Relaxed structures: P63/mmc Tl(0001) on Ia-3 Lu2O3(110)

15 cells of Tl(0001) on 2 of Lu2O3(110), with [4-510] along [1-1-1]; the film is strained by −2.5% and −4.4% in the plane and +4.1% along its normal. The learned potential PET-MAD placed the film on the substrate, for up to three pairs of terminations. DFT then relaxed up to 6 Å on each side of the interface, with the rest of the substrate held and the rest of the film rigid, and the same atoms of each slab alone.

The interface (Lu80O120Tl75), relaxed in r2SCAN+rVV10:
275
Lattice="8.8676 0 0 2.9559 16.721 0 0 0 44.8" pbc="T T F"
O 4.967 0.748 6.918
O 5.231 7.742 6.919
O 2.011 9.109 6.918
O 11.143 16.103 6.919
Lu 1.667 4.94 6.991
O 3.803 4.956 6.996
Lu 7.579 13.3 6.991
O 9.715 13.316 6.996
O 8.43 5.33 7.086
O 5.474 13.69 7.086
Lu 4.214 2.812 7.183
Lu 7.16 7.018 7.204
Lu 10.126 11.172 7.183
Lu 4.204 15.379 7.204
O 1.951 2.932 7.26
O 6.278 3.157 7.311
O 7.863 11.293 7.26
O 3.322 11.518 7.311
Lu 7.052 1.133 7.364
Lu 4.097 9.493 7.364
Lu 4.241 6.384 8.497
O 8.125 8.266 8.528
Lu 10.153 14.745 8.497
O 5.17 16.627 8.528
Lu 7.43 4.136 8.748
O 1.949 6.173 8.658
Lu 4.474 12.496 8.748
O 7.861 14.533 8.658
O 8.403 2.188 8.813
Lu 10.312 8.334 8.832
O 5.447 10.548 8.813
Lu 7.356 16.694 8.832
O 6.373 6.112 8.926
O 3.417 14.472 8.926
Lu 1.635 1.945 9.13
Lu 7.547 10.306 9.13
O 6.568 0.085 9.189
O 3.904 2.103 9.173
O 3.612 8.445 9.189
O 9.816 10.463 9.173
O 6.369 3.146 10.539
O 3.954 5.439 10.511
Lu 7.58 7.152 10.49
O 3.413 11.507 10.539
O 9.866 13.799 10.511
Lu 4.625 15.513 10.49
O 8.422 5.077 10.632
O 5.466 13.438 10.632
Lu 7.564 1.327 10.702
Lu 1.678 5.506 10.724
Lu 4.608 9.688 10.702
Lu 7.59 13.867 10.724
O 1.973 3.367 10.792
O 7.885 11.727 10.792
O 0.82 0.745 10.888
Lu 4.249 3.291 10.94
O 9.675 7.6 10.875
O 6.732 9.106 10.888
Lu 10.161 11.652 10.94
O 6.719 15.96 10.875
O 3.788 8.356 12.213
O 9.7 16.716 12.213
Lu 7.194 4.319 12.293
O 6.615 6.504 12.298
Lu 4.238 12.679 12.293
O 3.659 14.865 12.298
O 3.659 1.77 12.448
O 9.571 10.13 12.448
Lu 1.478 2.09 12.533
Lu 4.434 6.27 12.533
Lu 7.39 10.451 12.533
Lu 10.346 14.631 12.533
O 8.164 2.41 12.618
O 5.208 10.771 12.618
O 2.252 6.037 12.768
Lu 1.674 8.222 12.773
O 8.164 14.397 12.768
Lu 7.586 16.582 12.773
O 5.079 4.185 12.853
O 10.991 12.545 12.853
Lu 7.586 0.906 14.103
Lu 4.63 9.267 14.103
O 2.123 3.41 14.179
O 8.035 4.946 14.187
O 8.035 11.77 14.179
O 5.079 13.306 14.187
O 0.971 0.819 14.264
Lu 4.238 2.858 14.343
Lu 7.194 7.038 14.343
O 6.883 9.18 14.264
Lu 10.15 11.219 14.343
Lu 4.238 15.399 14.343
O 9.316 7.459 14.422
O 6.361 15.82 14.422
O 5.463 1.048 14.507
O 4.941 7.134 14.499
O 2.507 9.409 14.507
O 10.852 15.495 14.499
Lu 1.282 5.364 14.583
Lu 7.194 13.724 14.583
O 5.208 4.094 15.833
O 2.252 12.454 15.833
O 7.896 2.046 15.918
Lu 1.282 2.229 15.913
O 4.941 10.406 15.918
Lu 7.194 10.589 15.913
O 2.507 6.411 16.068
O 8.419 14.771 16.068
Lu 4.434 0 16.153
O 3.405 1.95 16.238
Lu 7.39 4.18 16.153
Lu 1.478 8.361 16.153
O 9.316 10.31 16.238
Lu 4.434 12.541 16.153
Lu 4.63 6.132 16.393
O 6.883 6.315 16.388
Lu 10.542 14.492 16.393
O 3.927 14.675 16.388
O 9.571 4.267 16.473
O 6.615 12.627 16.473
Lu 4.63 2.997 17.723
Lu 10.542 11.357 17.723
O 0.971 1.226 17.807
O 9.316 7.312 17.799
O 6.883 9.587 17.807
O 6.361 15.672 17.799
O 5.463 0.901 17.884
O 2.507 9.262 17.884
Lu 7.586 1.322 17.963
Lu 1.674 5.503 17.963
O 4.941 7.541 18.042
Lu 4.63 9.683 17.963
Lu 7.586 13.863 17.963
O 10.852 15.902 18.042
O 6.744 3.414 18.119
O 3.788 4.951 18.127
O 3.788 11.775 18.119
O 9.7 13.311 18.127
Lu 7.194 7.454 18.203
Lu 4.238 15.814 18.203
O 6.734 12.536 19.444
Lu 4.225 0.144 19.527
O 3.652 2.322 19.526
O 0.824 4.18 19.45
Lu 10.144 8.502 19.529
O 9.572 10.678 19.528
O 6.621 5.953 19.709
O 3.657 14.31 19.704
Lu 1.473 2.079 19.766
Lu 4.441 6.274 19.761
O 2.259 6.6 19.837
Lu 7.391 10.442 19.762
Lu 10.348 14.64 19.756
O 8.166 14.962 19.83
O 8.157 1.855 20.011
Lu 7.596 4.034 19.994
O 5.209 10.216 20.013
Lu 4.641 12.4 19.991
O 8.026 8.356 20.102
O 5.06 16.712 20.095
Lu 1.7 5.109 21.335
Lu 7.609 13.472 21.331
O 5.069 0.795 21.415
O 5.07 7.583 21.448
O 2.142 9.15 21.416
O 10.962 15.945 21.446
O 3.921 5.014 21.47
O 9.831 13.364 21.451
Lu 4.245 2.88 21.584
Lu 10.174 11.246 21.573
O 2.01 2.965 21.705
O 6.385 3.287 21.694
Lu 7.187 7.029 21.654
O 7.926 11.317 21.708
O 3.45 11.637 21.702
Lu 4.211 15.394 21.656
O 8.43 5.216 21.761
O 5.463 13.578 21.755
Lu 7.222 1.2 21.904
Lu 4.287 9.56 21.898
O 7.912 14.677 23.021
O 5.172 16.711 23.019
O 2.012 6.317 23.059
Lu 4.219 6.467 23.093
O 8.155 8.348 23.054
Lu 10.086 14.822 23.075
O 8.498 2.301 23.231
Lu 7.446 4.176 23.273
Lu 1.512 8.392 23.304
O 5.561 10.655 23.287
Lu 4.493 12.554 23.277
Lu 7.369 16.715 23.278
O 6.258 5.931 23.396
O 3.261 14.261 23.386
Lu 1.708 1.921 23.497
Lu 7.674 10.302 23.511
O 3.881 2.158 23.577
O 9.827 10.529 23.57
O 6.543 0.088 23.658
O 3.636 8.454 23.67
Tl 1.433 5.146 25.414
Tl 7.344 7.192 25.576
Tl 4.728 9.48 25.667
Tl 2.125 11.505 25.717
Tl 3.501 15.1 25.859
Tl 6.976 0.637 25.967
Tl 4.296 2.797 25.967
Tl 8.893 13.914 26.191
Tl 5.818 12.864 26.337
Tl 7.324 3.977 26.544
Tl 4.396 6.001 26.527
Tl 6.588 16.236 26.523
Tl 1.609 8.154 26.626
Tl 1.141 1.827 26.673
Tl 8.005 10.5 26.695
Tl 3.634 13.314 28.893
Tl 8.39 5.665 29.02
Tl 5.748 7.813 29.014
Tl 3.096 9.981 29.02
Tl 10.002 15.554 28.991
Tl 4.533 1.141 29.149
Tl 2.072 3.485 29.112
Tl 9.446 12.179 29.138
Tl 7.79 2.108 29.214
Tl 5.295 4.373 29.231
Tl 6.153 11.116 29.2
Tl 6.915 14.353 29.189
Tl 4.371 16.543 29.203
Tl 2.68 6.644 29.259
Tl 8.843 8.859 29.319
Tl 8.519 0.031 32.02
Tl 2.804 1.145 32.02
Tl 5.957 2.26 32.02
Tl 9.11 3.375 32.02
Tl 3.395 4.489 32.02
Tl 6.548 5.604 32.02
Tl 9.701 6.719 32.02
Tl 3.987 7.834 32.02
Tl 7.139 8.948 32.02
Tl 10.292 10.063 32.02
Tl 4.578 11.178 32.02
Tl 7.731 12.293 32.02
Tl 10.884 13.407 32.02
Tl 5.169 14.522 32.02
Tl 8.322 15.637 32.02
Tl 6.613 0.408 34.895
Tl 0.898 1.522 34.895
Tl 4.051 2.637 34.895
Tl 7.204 3.752 34.895
Tl 1.49 4.866 34.895
Tl 4.642 5.981 34.895
Tl 7.795 7.096 34.895
Tl 2.081 8.211 34.895
Tl 5.234 9.325 34.895
Tl 8.386 10.44 34.895
Tl 2.672 11.555 34.895
Tl 5.825 12.67 34.895
Tl 8.978 13.784 34.895
Tl 3.263 14.899 34.895
Tl 6.416 16.014 34.895
Tl 8.518 0.032 37.772
Tl 2.803 1.147 37.772
Tl 5.956 2.261 37.772
Tl 9.109 3.376 37.772
Tl 3.394 4.491 37.772
Tl 6.547 5.606 37.772
Tl 9.7 6.72 37.772
Tl 3.985 7.835 37.772
Tl 7.138 8.95 37.772
Tl 10.291 10.065 37.772
Tl 4.577 11.179 37.772
Tl 7.729 12.294 37.772
Tl 10.882 13.409 37.772
Tl 5.168 14.523 37.772
Tl 8.321 15.638 37.772

The strained slab of P63/mmc Tl(0001) alone (Tl75), relaxed in r2SCAN+rVV10:
75
Lattice="8.8676 0 0 2.9559 16.721 0 0 0 25.6" pbc="T T F"
Tl 6.558 0.829 7.115
Tl 0.843 1.943 7.109
Tl 3.996 3.055 7.111
Tl 7.15 4.174 7.112
Tl 1.435 5.286 7.112
Tl 4.586 6.399 7.108
Tl 7.739 7.518 7.111
Tl 2.024 8.63 7.119
Tl 5.175 9.743 7.109
Tl 8.329 10.861 7.112
Tl 2.614 11.974 7.116
Tl 5.766 13.088 7.109
Tl 8.921 14.205 7.114
Tl 3.206 15.32 7.109
Tl 6.36 16.432 7.112
Tl 4.667 1.012 9.988
Tl 7.822 2.13 9.987
Tl 2.106 3.244 9.986
Tl 5.26 4.356 9.986
Tl 8.412 5.475 9.987
Tl 2.698 6.588 9.987
Tl 5.848 7.7 9.984
Tl 9.001 8.818 9.989
Tl 3.287 9.934 9.99
Tl 6.438 11.045 9.985
Tl 9.592 12.161 9.989
Tl 3.877 13.278 9.987
Tl 7.03 14.388 9.986
Tl 10.184 15.506 9.988
Tl 4.47 16.621 9.986
Tl 6.527 0.675 12.821
Tl 0.812 1.79 12.821
Tl 3.965 2.904 12.821
Tl 7.118 4.019 12.821
Tl 1.403 5.134 12.821
Tl 4.556 6.248 12.821
Tl 7.709 7.363 12.821
Tl 1.994 8.478 12.821
Tl 5.147 9.593 12.821
Tl 8.3 10.707 12.821
Tl 2.586 11.822 12.821
Tl 5.738 12.937 12.821
Tl 8.892 14.052 12.821
Tl 3.177 15.166 12.821
Tl 6.33 16.281 12.821
Tl 4.621 1.052 15.697
Tl 7.774 2.166 15.697
Tl 2.059 3.281 15.697
Tl 5.212 4.396 15.697
Tl 8.365 5.511 15.697
Tl 2.65 6.625 15.697
Tl 5.803 7.74 15.697
Tl 8.956 8.855 15.697
Tl 3.241 9.97 15.697
Tl 6.394 11.084 15.697
Tl 9.547 12.199 15.697
Tl 3.833 13.314 15.697
Tl 6.986 14.428 15.697
Tl 10.139 15.543 15.697
Tl 4.424 16.658 15.697
Tl 6.526 0.676 18.573
Tl 0.811 1.791 18.573
Tl 3.964 2.906 18.573
Tl 7.117 4.02 18.573
Tl 1.402 5.135 18.573
Tl 4.555 6.25 18.573
Tl 7.708 7.364 18.573
Tl 1.993 8.479 18.573
Tl 5.146 9.594 18.573
Tl 8.299 10.709 18.573
Tl 2.584 11.823 18.573
Tl 5.737 12.938 18.573
Tl 8.89 14.053 18.573
Tl 3.175 15.168 18.573
Tl 6.328 16.282 18.573

The interface (Lu80O120Tl75), relaxed in r2SCAN+rVV10:
275
Lattice="8.8676 0 0 2.9559 16.721 0 0 0 44.8" pbc="T T F"
O 3.718 2.289 6.936
O 0.826 4.126 6.853
O 9.63 10.649 6.936
O 6.737 12.486 6.853
Lu 4.181 0.213 7.083
O 6.438 5.718 7.075
O 2.374 6.754 7.093
Lu 10.093 8.573 7.083
O 3.482 14.079 7.075
O 8.286 15.115 7.093
Lu 1.488 2.146 7.257
Lu 4.46 6.322 7.294
Lu 7.4 10.507 7.257
Lu 10.372 14.682 7.294
O 8.203 1.874 7.444
Lu 7.667 4.028 7.435
O 5.247 10.235 7.444
Lu 4.711 12.388 7.435
O 2.187 0.006 7.476
O 8.099 8.367 7.476
Lu 1.667 5.172 8.525
Lu 7.579 13.532 8.525
O 3.911 5.049 8.835
O 5.08 7.588 8.806
O 9.822 13.41 8.835
O 10.992 15.949 8.806
O 5.077 0.771 8.864
Lu 4.254 2.891 8.939
Lu 7.207 7.018 8.854
O 2.121 9.131 8.864
Lu 10.166 11.251 8.939
Lu 4.251 15.379 8.854
O 1.996 2.998 9.134
O 6.369 3.281 9.102
O 8.43 5.22 9.091
O 7.908 11.359 9.134
O 3.413 11.641 9.102
O 5.474 13.58 9.091
Lu 7.225 1.225 9.199
Lu 4.269 9.585 9.199
O 1.968 6.208 10.533
O 8.15 8.261 10.454
O 7.879 14.569 10.533
O 5.194 16.621 10.454
Lu 4.228 6.411 10.582
Lu 10.139 14.771 10.582
O 8.433 2.232 10.727
O 5.477 10.593 10.727
Lu 7.402 4.191 10.798
Lu 10.34 8.357 10.813
Lu 4.446 12.552 10.798
Lu 7.384 16.717 10.813
O 6.359 6.129 10.874
O 3.403 14.489 10.874
Lu 1.685 1.959 11.026
O 3.935 2.155 11.033
Lu 7.597 10.319 11.026
O 9.847 10.516 11.033
O 6.63 0.071 11.138
O 3.674 8.432 11.138
Lu 7.586 7.177 12.384
Lu 4.63 15.537 12.384
O 6.361 3.132 12.46
O 8.419 5.082 12.546
O 3.927 5.407 12.469
O 3.405 11.492 12.46
O 5.463 13.442 12.546
O 9.839 13.767 12.469
Lu 7.586 1.322 12.624
Lu 1.674 5.503 12.624
Lu 4.63 9.683 12.624
Lu 7.586 13.863 12.624
O 1.985 3.361 12.703
O 7.896 11.721 12.703
O 0.832 0.77 12.788
O 9.7 7.595 12.78
O 6.744 9.131 12.788
O 6.744 15.955 12.78
Lu 4.238 3.274 12.864
Lu 10.15 11.634 12.864
O 3.788 8.356 14.115
O 9.7 16.716 14.115
Lu 7.194 4.319 14.194
O 6.615 6.504 14.2
Lu 4.238 12.679 14.194
O 3.659 14.865 14.2
O 3.659 1.77 14.35
O 9.571 10.13 14.35
Lu 1.478 2.09 14.434
Lu 4.434 6.27 14.434
Lu 7.39 10.451 14.434
Lu 10.346 14.631 14.434
O 8.164 2.41 14.52
O 5.208 10.771 14.52
O 2.252 6.037 14.669
Lu 1.674 8.222 14.675
O 8.164 14.397 14.669
Lu 7.586 16.582 14.675
O 5.079 4.185 14.754
O 10.991 12.545 14.754
Lu 7.586 0.906 16.005
Lu 4.63 9.267 16.005
O 2.123 3.41 16.081
O 8.035 4.946 16.089
O 8.035 11.77 16.081
O 5.079 13.306 16.089
O 0.971 0.819 16.166
Lu 4.238 2.858 16.245
Lu 7.194 7.038 16.245
O 6.883 9.18 16.166
Lu 10.15 11.219 16.245
Lu 4.238 15.399 16.245
O 9.316 7.459 16.324
O 6.361 15.82 16.324
O 5.463 1.048 16.409
O 4.941 7.134 16.401
O 2.507 9.409 16.409
O 10.852 15.495 16.401
Lu 1.282 5.364 16.485
Lu 7.194 13.724 16.485
O 5.208 4.094 17.735
O 2.252 12.454 17.735
O 7.896 2.046 17.82
Lu 1.282 2.229 17.815
O 4.941 10.406 17.82
Lu 7.194 10.589 17.815
O 2.507 6.411 17.97
O 8.419 14.771 17.97
Lu 4.434 0 18.055
O 3.405 1.95 18.14
Lu 7.39 4.18 18.055
Lu 1.478 8.361 18.055
O 9.316 10.31 18.14
Lu 4.434 12.541 18.055
Lu 4.63 6.132 18.295
O 6.883 6.315 18.29
Lu 10.542 14.492 18.295
O 3.927 14.675 18.29
O 9.571 4.267 18.375
O 6.615 12.627 18.375
Lu 4.637 3.006 19.619
Lu 10.555 11.364 19.619
O 0.968 1.215 19.702
O 9.307 7.31 19.698
O 6.89 9.568 19.706
O 6.349 15.666 19.685
O 5.465 0.905 19.772
O 2.517 9.256 19.778
Lu 7.58 1.327 19.852
Lu 1.684 5.5 19.855
O 4.945 7.541 19.939
Lu 4.633 9.684 19.856
Lu 7.604 13.862 19.851
O 10.857 15.909 19.924
O 6.757 3.434 20.031
O 3.791 4.959 20.017
O 3.81 11.785 20.033
O 9.709 13.315 20.008
Lu 7.176 7.448 20.083
Lu 4.221 15.815 20.072
Lu 4.243 0.118 21.417
O 3.628 2.3 21.392
O 0.858 4.15 21.365
Lu 10.161 8.474 21.43
O 9.57 10.646 21.401
O 6.799 12.507 21.37
O 6.599 5.965 21.609
O 3.665 14.326 21.594
Lu 1.462 2.067 21.68
Lu 4.393 6.272 21.73
O 2.229 6.567 21.75
Lu 7.403 10.427 21.684
Lu 10.32 14.64 21.725
O 8.152 14.94 21.729
O 8.149 1.857 21.899
O 5.224 10.207 21.904
Lu 7.576 4.048 21.974
O 8.042 8.343 22.042
Lu 4.644 12.41 21.96
O 5.081 16.714 22.019
O 5.106 0.79 23.229
Lu 1.667 4.984 23.176
O 9.789 13.251 23.192
Lu 7.635 13.37 23.165
O 3.858 4.89 23.25
O 5.12 7.614 23.321
O 2.169 9.141 23.268
Lu 4.229 15.396 23.347
O 11.059 15.999 23.285
Lu 4.196 2.802 23.389
Lu 7.178 7.015 23.367
Lu 10.165 11.222 23.385
O 6.346 3.2 23.489
O 3.448 11.566 23.491
Lu 7.087 1.129 23.574
O 1.993 2.877 23.608
O 8.469 5.368 23.57
Lu 4.159 9.516 23.592
O 7.945 11.249 23.603
O 5.546 13.746 23.555
Tl 4.229 6.166 25.531
Tl 0.748 1.917 25.709
Tl 4.637 12.71 25.711
Tl 6.949 4.037 25.788
Tl 10.257 8.362 25.832
Tl 7.39 10.624 25.927
Tl 10.995 14.931 25.926
Tl 5.801 16.318 26.237
Tl 7.939 13.936 26.517
Tl 5.963 0.6 26.594
Tl 1.12 5.195 26.556
Tl 7.179 7.377 26.629
Tl 3.716 2.947 26.684
Tl 10.479 11.605 26.71
Tl 4.384 9.444 26.773
Tl 4.685 14.518 28.895
Tl 8.572 3.293 29.069
Tl 5.919 5.524 29.115
Tl 11.06 16.71 29.059
Tl 2.275 1.194 29.17
Tl 3.336 7.688 29.156
Tl 9.697 9.863 29.201
Tl 7.197 12.216 29.157
Tl 5.488 2.268 29.339
Tl 2.799 4.496 29.34
Tl 9.01 6.666 29.278
Tl 6.464 9.017 29.301
Tl 3.921 11.325 29.294
Tl 10.278 13.528 29.258
Tl 7.737 15.688 29.276
Tl 3.974 1.05 32.079
Tl 7.127 2.165 32.079
Tl 1.412 3.28 32.079
Tl 4.565 4.394 32.079
Tl 7.718 5.509 32.079
Tl 2.003 6.624 32.079
Tl 5.156 7.739 32.079
Tl 8.309 8.853 32.079
Tl 2.595 9.968 32.079
Tl 5.748 11.083 32.079
Tl 8.9 12.197 32.079
Tl 3.186 13.312 32.079
Tl 6.339 14.427 32.079
Tl 9.492 15.542 32.079
Tl 3.777 16.656 32.079
Tl 5.88 0.673 34.955
Tl 9.033 1.788 34.955
Tl 3.318 2.903 34.955
Tl 6.471 4.018 34.955
Tl 9.624 5.132 34.955
Tl 3.909 6.247 34.955
Tl 7.062 7.362 34.955
Tl 10.215 8.476 34.955
Tl 4.501 9.591 34.955
Tl 7.654 10.706 34.955
Tl 10.806 11.821 34.955
Tl 5.092 12.935 34.955
Tl 8.245 14.05 34.955
Tl 11.398 15.165 34.955
Tl 5.683 16.279 34.955
Tl 3.975 1.049 37.831
Tl 7.128 2.164 37.831
Tl 1.414 3.278 37.831
Tl 4.566 4.393 37.831
Tl 7.719 5.508 37.831
Tl 2.005 6.622 37.831
Tl 5.158 7.737 37.831
Tl 8.311 8.852 37.831
Tl 2.596 9.967 37.831
Tl 5.749 11.082 37.831
Tl 8.902 12.196 37.831
Tl 3.187 13.311 37.831
Tl 6.34 14.426 37.831
Tl 9.493 15.54 37.831
Tl 3.778 16.655 37.831
